Relaxed point defects in GeCdIn3N5 (P2221)

Each is one defect in a periodic cell, named by the atoms that it adds and removes. Nearby atoms may have rearranged, and its site needn't be the most stable one. Unless it was free, the lattice is the bulk crystal's, which may come from another functional.

One Ge vacancy (Cd16Ge15In48N80, charge -4), relaxed in r2SCAN:
159
Lattice="0 0 -10.0191 9.8333 0 -5.0096 0 -23.648 0" pbc="T T T"
In 9.832 -13.097 -13.777
In 9.832 -8.082 -13.776
Cd 7.58 -0.831 -13.827
N 6.149 -21.49 -12.84
N 8.375 -19.322 -12.671
N 6.099 -16.821 -12.502
N 8.589 -14.337 -12.536
N 6.139 -11.822 -12.526
N 8.589 -9.315 -12.515
N 6.113 -6.809 -12.534
N 8.426 -4.315 -12.416
N 8.905 -0.051 -12.358
N 6.203 -2.112 -12.215
Cd 9.777 -20.63 -11.407
Cd 2.456 -22.618 -11.259
Cd 7.379 -22.62 -11.285
Cd 4.917 -20.479 -11.273
In 2.449 -18.08 -11.262
In 7.385 -18.08 -11.282
In 4.917 -15.546 -11.273
In 7.381 -13.08 -11.278
In 4.916 -10.565 -11.272
In 7.376 -8.022 -11.272
In 4.916 -5.503 -11.271
In 9.828 -5.492 -11.288
Ge 2.467 -3.229 -11.272
Ge 7.365 -3.23 -11.274
Ge 4.916 -1.092 -11.272
Ge 9.786 -1.103 -11.209
N 8.575 -2.252 -10.256
N 3.628 -2.11 -10.33
N 0.931 -0.054 -10.193
N 1.407 -4.314 -10.128
N 6.298 -4.321 -10.139
N 3.734 -16.818 -10.043
N 8.653 -16.845 -10.027
N 1.243 -14.336 -10.01
N 6.171 -14.32 -10.007
N 3.693 -11.822 -10.018
N 8.608 -11.816 -10.021
N 1.242 -9.316 -10.028
N 6.159 -9.313 -10.028
N 3.719 -6.808 -10.008
N 8.639 -6.8 -10.014
N 5.788 -0.012 -10.016
N 1.461 -19.322 -9.872
N 6.341 -19.321 -9.907
N 3.688 -21.489 -9.703
N 8.58 -21.501 -9.694
Ge 4.901 -22.576 -8.77
Ge 7.382 -20.418 -8.76
In 0.001 -18.209 -8.768
In 4.972 -18.097 -8.786
In 2.454 -15.646 -8.764
In 7.402 -15.62 -8.771
In 4.917 -13.092 -8.764
In 2.455 -10.575 -8.766
In 7.373 -10.571 -8.766
In 4.91 -8.082 -8.768
In 2.454 -5.563 -8.766
In 7.353 -5.57 -8.777
Cd 0.001 -3.08 -8.767
Cd 4.866 -3.11 -8.782
Cd 7.361 -1.052 -8.788
Ge 2.516 -20.398 -8.699
Cd 2.25 -0.821 -8.716
N 6.156 -21.516 -7.851
N 1.454 -21.397 -7.668
N 8.437 -19.344 -7.624
N 3.613 -19.234 -7.644
N 8.932 -0.045 -7.568
N 1.185 -16.857 -7.513
N 6.151 -16.808 -7.499
N 3.671 -14.334 -7.526
N 8.604 -14.321 -7.516
N 1.22 -11.824 -7.515
N 6.141 -11.822 -7.512
N 3.668 -9.316 -7.505
N 8.588 -9.308 -7.509
N 1.191 -6.811 -7.528
N 6.098 -6.813 -7.524
N 4.03 -0.038 -7.523
N 8.4 -4.367 -7.379
N 3.517 -4.326 -7.4
N 6.161 -2.162 -7.202
N 1.243 -2.153 -7.144
Cd 7.379 -22.625 -6.294
Cd 4.917 -20.474 -6.263
In 2.453 -18.11 -6.271
In 7.382 -18.113 -6.256
In 0.004 -15.586 -6.27
In 4.917 -15.581 -6.264
In 9.829 -15.587 -6.256
In 2.459 -13.083 -6.265
In 7.375 -13.085 -6.259
In 0.003 -10.56 -6.261
In 4.916 -10.562 -6.263
In 9.829 -10.56 -6.264
In 2.458 -8.017 -6.261
In 7.373 -8.018 -6.263
In 4.915 -5.496 -6.263
Ge 2.461 -3.236 -6.263
Ge 7.37 -3.238 -6.263
Ge 4.916 -1.093 -6.262
Cd 2.455 -22.62 -6.229
N 8.59 -2.156 -5.381
N 3.67 -2.161 -5.322
N 1.432 -4.367 -5.148
N 6.315 -4.328 -5.127
N 8.649 -16.858 -5.014
N 3.684 -16.808 -5.028
N 1.23 -14.321 -5.01
N 6.161 -14.336 -4.999
N 3.692 -11.821 -5.011
N 8.611 -11.823 -5.009
N 1.243 -9.308 -5.016
N 6.163 -9.316 -5.019
N 3.733 -6.813 -5.001
N 8.64 -6.811 -4.997
N 0.901 -0.044 -4.956
N 5.804 -0.038 -5.002
N 8.383 -21.397 -4.86
N 1.398 -19.341 -4.902
N 6.225 -19.238 -4.882
N 3.68 -21.514 -4.673
Ge 0 -22.568 -3.757
Ge 4.935 -22.575 -3.755
Ge 2.453 -20.416 -3.767
Ge 7.322 -20.398 -3.823
In 0 -18.195 -3.758
In 2.432 -15.62 -3.756
In 7.379 -15.648 -3.762
In 0 -13.082 -3.758
In 4.916 -13.093 -3.76
In 2.459 -10.57 -3.758
In 7.376 -10.574 -3.758
In -0.001 -8.067 -3.757
In 4.922 -8.081 -3.757
In 7.377 -5.564 -3.759
Cd -0.001 -3.258 -3.759
In 4.864 -18.1 -3.743
In 2.479 -5.569 -3.748
Cd 4.965 -3.112 -3.744
Cd 2.471 -1.05 -3.735
N 1.255 -21.5 -2.832
N 3.493 -19.32 -2.619
N 1.182 -16.845 -2.5
N 3.661 -14.32 -2.517
N 1.223 -11.815 -2.504
N 3.673 -9.312 -2.496
N 1.193 -6.801 -2.51
N 4.047 -0.01 -2.51
N 3.535 -4.321 -2.386
N 1.257 -2.254 -2.272
In 2.455 -8.022 -1.251
Ge 0.047 -1.107 -1.316
In 2.451 -13.078 -1.248
In 0.004 -5.491 -1.238
Cd 0.06 -20.628 -1.12

One Ge vacancy (Cd16Ge15In48N80, charge -2, atomic moments summing to 1.5 μB), loosely relaxed in r2SCAN:
159
Lattice="0 0 -10.0191 9.8333 0 -5.0096 0 -23.648 0" pbc="T T T"
In 9.83 -18.177 -13.78
In 9.831 -13.091 -13.778
In 7.376 -5.575 -13.776
N 6.161 -21.5 -12.844
N 8.391 -19.331 -12.666
N 6.102 -16.83 -12.506
N 8.588 -14.337 -12.535
N 6.139 -11.823 -12.526
N 8.589 -9.312 -12.516
N 6.111 -6.804 -12.533
N 8.427 -4.311 -12.412
N 8.833 -0.133 -12.365
N 6.203 -2.1 -12.214
Cd 9.784 -20.559 -11.357
Cd 7.363 -22.569 -11.267
Cd 4.917 -20.461 -11.275
In 2.451 -18.073 -11.266
In 7.38 -18.074 -11.283
In 4.914 -15.552 -11.273
In 7.378 -13.078 -11.276
In 4.916 -10.567 -11.271
In 7.374 -8.031 -11.271
In 4.917 -5.511 -11.271
In 9.829 -5.505 -11.279
Ge 2.468 -3.233 -11.267
Ge 7.368 -3.234 -11.276
Ge 4.919 -1.078 -11.273
N 8.572 -2.2 -10.286
N 3.635 -2.101 -10.33
N 1.011 -0.134 -10.178
N 1.408 -4.31 -10.131
N 6.305 -4.31 -10.138
N 3.728 -16.831 -10.038
N 8.646 -16.849 -10.03
N 1.241 -14.336 -10.012
N 6.165 -14.327 -10.01
N 3.693 -11.822 -10.017
N 8.607 -11.818 -10.02
N 1.242 -9.313 -10.027
N 6.157 -9.311 -10.027
N 3.721 -6.803 -10.011
N 8.637 -6.799 -10.012
N 5.799 0 -10.021
N 1.44 -19.33 -9.884
N 6.334 -19.327 -9.906
N 3.673 -21.505 -9.704
N 8.578 -21.506 -9.693
Ge 4.912 -22.565 -8.773
Ge 7.379 -20.408 -8.759
In 9.832 -18.17 -8.771
In 4.948 -18.109 -8.781
In 2.453 -15.632 -8.765
In 7.39 -15.618 -8.772
In 4.917 -13.09 -8.765
In 9.832 -13.084 -8.77
In 2.456 -10.575 -8.766
In 7.373 -10.572 -8.766
In 0 -8.085 -8.766
In 4.912 -8.085 -8.767
In 2.457 -5.574 -8.767
In 7.361 -5.575 -8.775
Cd 0.001 -3.128 -8.766
Cd 4.885 -3.137 -8.778
Cd 7.358 -1.045 -8.78
Ge 2.5 -20.393 -8.732
Cd 2.37 -0.925 -8.701
N 6.158 -21.509 -7.848
N 1.433 -21.407 -7.654
N 3.574 -19.272 -7.636
N 8.437 -19.342 -7.624
N 8.932 -0.024 -7.551
N 1.184 -16.854 -7.512
N 6.132 -16.826 -7.504
N 3.671 -14.336 -7.524
N 8.597 -14.328 -7.52
N 1.22 -11.823 -7.515
N 6.139 -11.821 -7.513
N 3.669 -9.31 -7.505
N 8.589 -9.307 -7.509
N 1.191 -6.803 -7.526
N 6.103 -6.804 -7.526
N 4.051 -0.026 -7.52
N 3.517 -4.321 -7.401
N 8.416 -4.344 -7.39
N 1.258 -2.158 -7.163
N 6.17 -2.153 -7.201
Cd 7.35 -22.62 -6.295
Cd 4.921 -20.456 -6.262
In 2.453 -18.086 -6.268
In 7.379 -18.091 -6.26
In 0 -15.577 -6.268
In 4.917 -15.573 -6.264
In 9.83 -15.577 -6.261
In 2.457 -13.08 -6.264
In 7.373 -13.082 -6.262
In 0.001 -10.563 -6.261
In 4.915 -10.562 -6.261
In 9.831 -10.563 -6.265
In 2.458 -8.023 -6.258
In 7.375 -8.023 -6.264
In 4.918 -5.506 -6.261
Ge 2.468 -3.25 -6.256
Ge 7.368 -3.249 -6.267
Ge 4.918 -1.101 -6.262
Ge 9.825 -1.125 -6.33
Cd 2.492 -22.632 -6.222
Ge 0.01 -1.127 -6.191
N 8.579 -2.157 -5.359
N 3.665 -2.154 -5.323
N 1.419 -4.345 -5.133
N 6.319 -4.321 -5.123
N 8.645 -16.853 -5.018
N 3.699 -16.823 -5.024
N 1.234 -14.329 -5.008
N 6.159 -14.336 -5.002
N 3.691 -11.822 -5.011
N 8.609 -11.823 -5.012
N 1.241 -9.307 -5.016
N 6.163 -9.311 -5.02
N 3.731 -6.803 -4.998
N 8.642 -6.804 -4.997
N 0.904 -0.023 -4.971
N 5.785 -0.026 -5.006
N 8.418 -21.424 -4.855
N 1.395 -19.345 -4.91
N 6.257 -19.269 -4.887
N 3.676 -21.508 -4.678
Ge -0.001 -22.561 -3.756
Ge 4.925 -22.564 -3.755
Ge 2.451 -20.407 -3.769
Ge 7.342 -20.402 -3.808
In 2.441 -15.617 -3.756
In 7.376 -15.634 -3.762
In 4.915 -13.09 -3.76
In 2.458 -10.572 -3.758
In 7.375 -10.575 -3.758
In -0.001 -8.074 -3.756
In 4.92 -8.085 -3.757
Cd 0.002 -3.233 -3.756
Cd 7.47 -0.918 -3.823
In 4.884 -18.107 -3.747
In 2.475 -5.576 -3.747
Cd 4.952 -3.135 -3.746
Cd 2.478 -1.046 -3.744
N 1.253 -21.503 -2.833
N 3.495 -19.326 -2.623
N 1.184 -16.85 -2.499
N 3.664 -14.326 -2.516
N 1.222 -11.819 -2.506
N 3.675 -9.312 -2.497
N 1.196 -6.798 -2.511
N 4.037 0 -2.506
N 3.531 -4.308 -2.386
N 1.263 -2.197 -2.235
Cd 2.473 -22.568 -1.266
In 2.458 -8.032 -1.253
Cd 0.035 -20.564 -1.167
In 2.453 -13.076 -1.25
In 0.004 -5.505 -1.243

One Ge vacancy (Cd16Ge15In48N80, charge -1, atomic moments summing to 0.7 μB), loosely relaxed in r2SCAN:
159
Lattice="0 0 -10.0191 9.8333 0 -5.0096 0 -23.648 0" pbc="T T T"
In 9.832 -8.086 -13.776
Cd 9.823 -3.129 -13.768
Cd 7.497 -0.943 -13.772
N 6.166 -21.507 -12.85
N 8.389 -19.325 -12.665
N 6.104 -16.826 -12.507
N 8.589 -14.334 -12.534
N 6.139 -11.82 -12.526
N 8.589 -9.316 -12.515
N 6.109 -6.812 -12.533
N 8.947 -0.025 -12.465
N 8.417 -4.32 -12.41
N 6.176 -2.129 -12.2
Cd 7.406 -22.653 -11.305
Cd 9.726 -20.553 -11.304
Cd 4.931 -20.484 -11.272
In 7.378 -18.062 -11.274
In 4.92 -15.535 -11.277
In 2.454 -13.069 -11.268
In 7.381 -13.067 -11.278
In 4.916 -10.563 -11.27
In 2.455 -8.032 -11.269
In 7.374 -8.03 -11.271
In 4.914 -5.52 -11.269
In 9.825 -5.509 -11.282
Ge 2.461 -3.25 -11.267
Ge 7.36 -3.244 -11.266
Ge 4.911 -1.091 -11.268
Ge 9.783 -1.095 -11.264
N 8.57 -2.211 -10.289
N 3.626 -2.115 -10.328
N 1.038 -0.181 -10.187
N 1.398 -4.317 -10.127
N 6.3 -4.328 -10.132
N 5.787 -23.645 -10.022
N 3.734 -16.819 -10.045
N 8.648 -16.841 -10.029
N 1.245 -14.334 -10.01
N 6.169 -14.318 -10.011
N 3.693 -11.823 -10.017
N 8.608 -11.814 -10.021
N 1.241 -9.318 -10.026
N 6.156 -9.313 -10.026
N 3.716 -6.811 -10.007
N 8.637 -6.806 -10.012
N 1.452 -19.322 -9.886
N 6.339 -19.331 -9.902
N 3.665 -21.501 -9.694
N 8.559 -21.531 -9.674
Ge 4.906 -22.578 -8.763
Ge 9.83 -22.586 -8.768
In 0.004 -18.172 -8.766
In 4.986 -18.065 -8.79
In 2.457 -15.627 -8.767
In 7.404 -15.592 -8.772
In 0 -13.087 -8.768
In 4.918 -13.083 -8.764
In 2.456 -10.573 -8.765
In 7.372 -10.568 -8.766
In 4.909 -8.086 -8.766
In 9.832 -8.077 -8.766
In 2.451 -5.579 -8.765
In 7.359 -5.586 -8.772
Cd 4.886 -3.158 -8.778
Cd 9.826 -3.244 -8.786
Cd 7.357 -1.062 -8.796
Ge 7.371 -20.423 -8.75
Ge 2.567 -20.321 -8.748
Cd 2.38 -0.999 -8.696
N 6.15 -21.517 -7.832
N 8.431 -19.339 -7.622
N 3.613 -19.221 -7.647
N 1.533 -21.224 -7.52
N 1.187 -16.852 -7.513
N 6.152 -16.796 -7.5
N 3.672 -14.333 -7.526
N 8.607 -14.317 -7.515
N 1.22 -11.823 -7.515
N 6.141 -11.822 -7.512
N 3.668 -9.317 -7.504
N 8.588 -9.311 -7.508
N 1.189 -6.812 -7.524
N 6.1 -6.815 -7.522
N 4.036 -0.031 -7.51
N 8.933 -0.034 -7.536
N 8.412 -4.353 -7.388
N 3.512 -4.328 -7.397
N 1.244 -2.168 -7.154
N 6.168 -2.157 -7.205
Cd 7.339 -22.687 -6.298
Cd 4.909 -20.471 -6.263
In 2.451 -18.08 -6.265
In 7.38 -18.071 -6.261
In 0.003 -15.569 -6.271
In 4.917 -15.56 -6.261
In 2.458 -13.073 -6.267
In 7.376 -13.073 -6.259
In 0.002 -10.558 -6.262
In 4.915 -10.561 -6.262
In 9.831 -10.559 -6.263
In 2.456 -8.026 -6.26
In 7.372 -8.027 -6.262
In 4.911 -5.515 -6.262
In 9.832 -5.511 -6.25
Ge 2.455 -3.257 -6.254
Ge 7.362 -3.259 -6.267
Ge 9.825 -1.162 -6.335
Ge 4.918 -1.116 -6.256
Cd 2.47 -22.695 -6.209
N 8.569 -2.165 -5.361
N 3.661 -2.162 -5.322
N 1.42 -4.364 -5.131
N 6.311 -4.331 -5.126
N 8.34 -21.268 -4.973
N 8.652 -16.853 -5.012
N 3.69 -16.81 -5.026
N 1.23 -14.32 -5.011
N 6.163 -14.332 -4.999
N 3.691 -11.822 -5.012
N 8.612 -11.822 -5.009
N 1.242 -9.311 -5.014
N 6.161 -9.318 -5.018
N 3.728 -6.815 -4.997
N 8.638 -6.813 -4.996
N 0.881 -0.045 -4.978
N 5.802 -0.046 -4.995
N 1.395 -19.344 -4.907
N 6.237 -19.243 -4.892
N 3.676 -21.522 -4.689
Ge 4.927 -22.58 -3.76
Ge 2.458 -20.417 -3.778
Ge 7.282 -20.344 -3.778
In 0.001 -18.159 -3.762
In 2.436 -15.598 -3.757
In 7.38 -15.627 -3.761
In 0.001 -13.07 -3.759
In 4.917 -13.081 -3.76
In 2.46 -10.569 -3.758
In 7.377 -10.572 -3.758
In 4.92 -8.088 -3.756
In 7.373 -5.58 -3.757
In 4.861 -18.086 -3.742
In 2.471 -5.589 -3.744
Cd 4.945 -3.151 -3.745
Cd 2.466 -1.064 -3.747
N 1.262 -21.518 -2.844
N 3.5 -19.337 -2.621
N 1.185 -16.841 -2.501
N 3.665 -14.319 -2.518
N 1.225 -11.816 -2.504
N 3.673 -9.314 -2.495
N 1.191 -6.807 -2.507
N 4.035 -0.004 -2.507
N 3.524 -4.323 -2.382
N 1.258 -2.218 -2.245
Cd 2.475 -22.583 -1.265
In 2.462 -18.057 -1.26
Cd 0.087 -20.519 -1.231
In -0.001 -15.569 -1.247

One In vacancy (Cd16Ge16In47N80, charge -3), relaxed in r2SCAN:
159
Lattice="0 0 -10.0191 9.8333 0 -5.0096 0 -23.648 0" pbc="T T T"
Ge 9.829 -22.561 -13.777
In 7.415 -15.611 -13.791
In 9.832 -8.094 -13.778
Cd 7.375 -1.024 -13.774
N 6.162 -21.539 -12.844
N 8.4 -19.362 -12.651
N 6.155 -16.829 -12.551
N 8.599 -14.317 -12.519
N 6.137 -11.811 -12.525
N 8.585 -9.294 -12.514
N 6.107 -6.785 -12.535
N 8.946 -0.01 -12.524
N 8.428 -4.308 -12.409
N 6.176 -2.135 -12.206
Cd 2.465 -22.587 -11.265
Cd 7.374 -22.574 -11.272
Cd 4.916 -20.416 -11.263
In 7.375 -18.052 -11.272
In 4.899 -15.583 -11.26
In 2.453 -13.107 -11.262
In 7.375 -13.084 -11.272
In 4.917 -10.574 -11.272
In 2.456 -8.039 -11.265
In 7.374 -8.03 -11.271
In 4.914 -5.512 -11.27
Ge 7.375 -3.236 -11.272
Ge 4.918 -1.083 -11.271
Ge 9.832 -1.083 -11.273
In 2.469 -18.037 -11.249
N 3.657 -2.134 -10.336
N 8.573 -2.135 -10.338
N 3.858 -16.98 -10.162
N 1.172 -14.243 -10.104
N 1.406 -4.307 -10.135
N 6.321 -4.308 -10.135
N 8.595 -16.828 -9.993
N 6.151 -14.317 -10.025
N 3.698 -11.806 -10.031
N 8.613 -11.811 -10.019
N 1.241 -9.305 -10.026
N 6.164 -9.294 -10.029
N 3.726 -6.792 -10.005
N 8.642 -6.785 -10.009
N 0.882 -0.012 -10.017
N 5.803 -0.01 -10.021
N 1.403 -19.362 -9.91
N 6.349 -19.362 -9.894
N 3.659 -21.532 -9.698
N 8.588 -21.539 -9.701
Ge 4.92 -22.56 -8.768
Ge 2.458 -20.404 -8.768
Ge 7.388 -20.418 -8.769
In 0.025 -18.102 -8.754
In 4.891 -18.101 -8.781
In 9.832 -18.122 -8.795
In 7.335 -15.611 -8.753
In 0.043 -13.127 -8.778
In 4.873 -13.128 -8.756
In 2.458 -10.6 -8.767
In 7.38 -10.579 -8.768
In 4.917 -8.094 -8.765
In 2.458 -5.581 -8.767
In 7.374 -5.58 -8.765
Cd 0 -3.166 -8.768
Cd 4.916 -3.166 -8.767
Cd 2.458 -1.021 -8.768
Cd 7.374 -1.024 -8.77
In 9.826 -13.097 -8.746
N 1.256 -21.532 -7.838
N 6.185 -21.539 -7.834
N 3.514 -19.362 -7.626
N 8.437 -19.356 -7.63
N 6.099 -16.865 -7.48
N 8.568 -14.342 -7.526
N 1.219 -11.806 -7.502
N 6.155 -11.802 -7.53
N 3.675 -9.305 -7.508
N 8.598 -9.295 -7.505
N 1.189 -6.791 -7.529
N 6.107 -6.792 -7.523
N 4.034 -0.011 -7.519
N 8.948 -0.018 -7.517
N 1.057 -16.98 -7.372
N 3.743 -14.245 -7.431
N 3.51 -4.307 -7.399
N 8.427 -4.306 -7.398
N 1.258 -2.133 -7.199
N 6.176 -2.133 -7.199
Cd 2.45 -22.587 -6.271
Cd 7.374 -22.594 -6.263
Cd 4.91 -20.452 -6.265
Cd 0 -20.416 -6.273
In 7.375 -18.069 -6.263
In 2.447 -18.037 -6.287
In 0.017 -15.582 -6.275
In 4.873 -15.556 -6.287
In 2.464 -13.107 -6.272
In 7.375 -13.081 -6.262
In -0.001 -10.574 -6.262
In 4.92 -10.594 -6.267
In 9.829 -10.594 -6.257
In 2.46 -8.039 -6.269
In 7.374 -8.043 -6.262
In 0.002 -5.512 -6.263
In 4.915 -5.511 -6.263
Ge 2.457 -3.233 -6.263
Ge 7.374 -3.232 -6.262
Ge 4.916 -1.082 -6.265
N 3.657 -2.134 -5.33
N 8.573 -2.133 -5.326
N 1.405 -4.306 -5.126
N 6.321 -4.306 -5.127
N 3.729 -16.863 -5.005
N 8.652 -16.865 -5.045
N 1.228 -14.325 -4.983
N 6.182 -14.341 -4.998
N 3.689 -11.792 -4.991
N 8.594 -11.803 -4.994
N 1.24 -9.287 -5.023
N 6.151 -9.295 -5.018
N 3.722 -6.789 -5.002
N 8.642 -6.792 -5.001
N 0.887 -0.019 -5.01
N 5.801 -0.018 -5.008
N 1.418 -19.366 -4.886
N 6.312 -19.355 -4.896
N 3.652 -21.552 -4.699
N 8.564 -21.539 -4.692
Ge 0.005 -22.571 -3.757
Ge 4.911 -22.571 -3.759
Ge 2.458 -20.425 -3.759
Ge 7.361 -20.418 -3.757
In 2.459 -15.619 -3.758
In 4.924 -13.096 -3.778
In 2.458 -10.568 -3.757
In 7.37 -10.579 -3.756
In 0.001 -8.085 -3.757
In 4.915 -8.085 -3.758
In 2.457 -5.581 -3.757
In 7.375 -5.581 -3.76
Cd -0.001 -3.165 -3.757
Cd 4.916 -3.165 -3.758
Cd 2.458 -1.027 -3.758
In 4.918 -18.122 -3.731
N 1.265 -21.552 -2.818
N 3.498 -19.366 -2.631
N 1.187 -16.863 -2.512
N 3.689 -14.325 -2.532
N 1.227 -11.792 -2.523
N 3.676 -9.287 -2.491
N 1.193 -6.79 -2.512
N 4.029 -0.019 -2.506
N 3.511 -4.306 -2.389
N 1.259 -2.134 -2.186
Cd 0.006 -20.453 -1.251
In 0 -5.512 -1.252
Ge 2.458 -3.233 -1.252
Ge 0 -1.083 -1.252
In 0.043 -15.557 -1.229

One In vacancy (Cd16Ge16In47N80, charge -2, atomic moments summing to 0.7 μB), loosely relaxed in r2SCAN:
159
Lattice="0 0 -10.0191 9.8333 0 -5.0096 0 -23.648 0" pbc="T T T"
Ge 9.83 -22.562 -13.776
In 7.407 -15.604 -13.782
In 9.832 -8.087 -13.777
Cd 9.832 -3.168 -13.777
Cd 7.376 -1.033 -13.774
N 6.161 -21.543 -12.844
N 8.393 -19.366 -12.651
N 6.133 -16.84 -12.527
N 8.6 -14.321 -12.519
N 6.137 -11.81 -12.524
N 8.588 -9.294 -12.513
N 6.107 -6.783 -12.535
N 8.948 -0.005 -12.524
N 8.427 -4.304 -12.409
N 6.176 -2.13 -12.205
Cd 2.465 -22.601 -11.261
Cd 7.377 -22.589 -11.271
Cd 4.924 -20.446 -11.265
In 7.393 -18.055 -11.27
In 4.932 -15.511 -11.296
In 2.441 -13.092 -11.251
In 7.383 -13.067 -11.273
In 4.915 -10.565 -11.272
In 2.455 -8.032 -11.267
In 7.375 -8.025 -11.272
In 4.915 -5.508 -11.271
Ge 7.375 -3.234 -11.272
Ge 4.917 -1.085 -11.27
Ge 9.832 -1.083 -11.273
N 3.971 -17.092 -10.275
N 3.657 -2.13 -10.334
N 8.573 -2.13 -10.338
N 1.192 -14.274 -10.093
N 1.404 -4.302 -10.135
N 6.322 -4.304 -10.135
N 8.597 -16.821 -9.995
N 6.149 -14.308 -10.017
N 3.697 -11.803 -10.029
N 8.613 -11.808 -10.016
N 1.241 -9.301 -10.026
N 6.163 -9.292 -10.03
N 3.725 -6.786 -10.007
N 8.642 -6.783 -10.008
N 0.882 -0.007 -10.015
N 5.802 -0.005 -10.02
N 1.399 -19.353 -9.908
N 6.351 -19.361 -9.898
N 3.661 -21.524 -9.698
N 8.588 -21.533 -9.702
Ge 4.919 -22.564 -8.767
Ge 2.458 -20.406 -8.769
Ge 7.391 -20.425 -8.765
In 0.002 -18.12 -8.762
In 9.826 -18.122 -8.8
In 7.339 -15.6 -8.752
In 0.052 -13.129 -8.785
In 2.456 -10.587 -8.766
In 7.379 -10.569 -8.766
In 4.916 -8.086 -8.767
In 2.457 -5.577 -8.767
In 7.374 -5.578 -8.765
Cd 4.916 -3.17 -8.766
Cd 9.832 -3.167 -8.766
Cd 2.457 -1.031 -8.766
Cd 7.374 -1.033 -8.77
In 4.942 -18.16 -8.729
In 4.869 -13.108 -8.745
In 9.828 -13.089 -8.749
N 1.256 -21.521 -7.839
N 6.182 -21.533 -7.832
N 3.513 -19.354 -7.626
N 8.434 -19.35 -7.631
N 6.096 -16.859 -7.481
N 3.74 -14.269 -7.451
N 8.565 -14.338 -7.525
N 1.219 -11.811 -7.508
N 6.156 -11.799 -7.525
N 3.674 -9.3 -7.509
N 8.598 -9.292 -7.504
N 1.189 -6.786 -7.528
N 6.107 -6.788 -7.524
N 4.031 -0.005 -7.516
N 8.947 -0.014 -7.517
N 3.51 -4.303 -7.399
N 8.427 -4.302 -7.398
N 1.02 -17.035 -7.337
N 1.259 -2.129 -7.198
N 6.175 -2.129 -7.198
Cd 2.448 -22.596 -6.27
Cd 7.373 -22.609 -6.263
Cd 4.91 -20.477 -6.257
Cd 9.828 -20.474 -6.263
Cd 0.002 -20.421 -6.27
In 7.376 -18.069 -6.26
In 2.457 -18.047 -6.266
In 0.02 -15.57 -6.276
In 4.876 -15.547 -6.277
In 2.47 -13.109 -6.289
In 7.372 -13.072 -6.257
In 0.003 -10.57 -6.264
In 4.917 -10.582 -6.266
In 9.829 -10.584 -6.257
In 2.459 -8.032 -6.268
In 7.374 -8.036 -6.261
In 0.001 -5.508 -6.263
In 4.916 -5.509 -6.262
In 9.832 -5.509 -6.261
Ge 2.457 -3.232 -6.263
Ge 7.374 -3.231 -6.262
Ge 4.914 -1.084 -6.264
N 3.656 -2.13 -5.329
N 8.572 -2.129 -5.327
N 1.404 -4.302 -5.125
N 6.321 -4.302 -5.126
N 3.73 -16.859 -5
N 8.64 -16.862 -5.035
N 1.231 -14.326 -4.99
N 6.177 -14.343 -4.989
N 3.682 -11.796 -5
N 8.601 -11.807 -4.993
N 1.239 -9.286 -5.023
N 6.152 -9.295 -5.017
N 3.722 -6.785 -5.002
N 8.641 -6.788 -5
N 0.886 -0.014 -5.01
N 5.8 -0.016 -5.008
N 1.421 -19.365 -4.876
N 6.31 -19.356 -4.897
N 3.651 -21.55 -4.692
N 8.563 -21.536 -4.693
Ge 0.004 -22.573 -3.757
Ge 4.909 -22.58 -3.757
Ge 2.456 -20.434 -3.754
Ge 7.356 -20.427 -3.758
In 2.454 -15.609 -3.762
In 4.919 -13.078 -3.781
In 2.456 -10.563 -3.76
In 7.374 -10.573 -3.757
In 0.001 -8.08 -3.756
In 4.915 -8.08 -3.759
In 2.458 -5.577 -3.757
In 7.374 -5.577 -3.759
Cd 4.916 -3.167 -3.758
Cd 2.456 -1.036 -3.758
In 4.919 -18.129 -3.743
N 1.263 -21.55 -2.812
N 3.508 -19.369 -2.628
N 1.18 -16.853 -2.51
N 3.675 -14.317 -2.531
N 1.225 -11.793 -2.522
N 3.674 -9.287 -2.494
N 1.193 -6.784 -2.513
N 4.027 -0.018 -2.503
N 3.511 -4.301 -2.389
N 1.258 -2.13 -2.185
In 2.415 -18.085 -1.28
Ge 2.458 -3.231 -1.252
Ge 0 -1.083 -1.251
In 0.027 -15.547 -1.226
